Relaxed point defects in Pr2SiCO4N2 (P-1)

Each is one defect in a periodic cell, named by the atoms that it adds and removes. Nearby atoms may have rearranged, and its site needn't be the most stable one. Unless it was free, the lattice is the bulk crystal's, which may come from another functional.

F in place of one O atom (C8FN16O31Pr16Si8, atomic moments summing to 0.5 μB), loosely relaxed in r2SCAN:
80
Lattice="3.7873 6.4888 6.4118 -6.303 -6.5526 6.5525 6.6696 -6.475 6.569" pbc="T T T"
N 1.28 -1.319 2.382
O -1.312 -0.752 4.074
N 0.66 1.315 4.061
C -0.261 -4.387 4.421
O 3.242 -2.376 4.538
C 1.519 2.094 4.487
N 0.629 -3.607 4.721
N 2.416 2.822 4.888
Pr 0.955 -1.145 5.07
Si 4.219 -1.3 5.287
O 3.188 -0.112 5.751
O -1.198 -1.808 6.397
O 5.287 -1.753 6.394
O 3.384 -4.752 6.649
O -3.178 -4.915 6.744
Si -1.635 -4.944 7.221
O 0.785 0.08 7.221
O 5.49 -6.374 7.3
O -1.04 -6.482 7.396
Si -0.24 1.275 7.679
Si 4.46 -5.186 7.755
Pr 3.035 1.137 7.84
N 3.336 3.663 7.914
Pr -5.251 -5.412 7.954
Pr 1.293 -5.41 7.981
N 1.533 -2.885 8.09
C 4.22 4.392 8.346
O 0.739 2.357 8.422
O 5.428 -4.098 8.5
C 2.421 -2.141 8.491
O -1.17 -4.135 8.573
Pr 5.829 -1.712 8.649
Pr -2.462 -8.21 8.693
Pr 4.04 -8.234 8.733
Pr -0.655 -1.748 8.65
N 3.274 -1.355 8.916
O 5.29 0.712 8.865
N 1.499 -7.854 9.019
O 3.513 -5.804 8.967
F -3.21 -5.929 9.258
N 2.669 1.276 10.49
O -1.127 -7.248 10.634
N 0.889 -5.221 10.605
O 0.676 -0.762 10.565
O 7.15 -0.712 10.57
Pr -1.693 -4.838 10.847
Pr 0.111 1.64 10.81
Pr 6.618 1.726 10.792
Pr 4.812 -4.794 10.892
C 1.734 -4.437 11.044
O -1.272 -2.436 11.023
O 5.216 -2.392 11.043
C -0.071 -10.932 11.111
O 3.436 -8.929 11.134
N 0.818 -10.199 11.527
N 2.618 -3.699 11.464
Pr 2.936 -1.194 11.58
Pr 9.412 -1.146 11.594
Pr 1.128 -7.684 11.674
Si -0.294 -1.357 11.768
Si 6.19 -1.3 11.78
Si 4.409 -7.827 11.857
O -1.33 -0.167 12.217
O 5.157 -0.104 12.226
O 3.376 -6.634 12.305
O 0.778 -1.825 12.86
O 7.249 -1.738 12.901
O -1.109 -4.784 13.103
O 5.36 -4.751 13.142
O 0.979 -6.426 13.782
Si -0.05 -5.223 14.22
Pr 3.21 -5.371 14.429
N 1.729 -9.358 14.634
N 3.53 -2.862 14.584
C 2.613 -8.618 15.049
O 0.927 -4.14 14.967
C 4.424 -2.137 14.997
N 3.46 -7.832 15.481
O 5.476 -5.798 15.462
N 2.864 -5.222 17.087
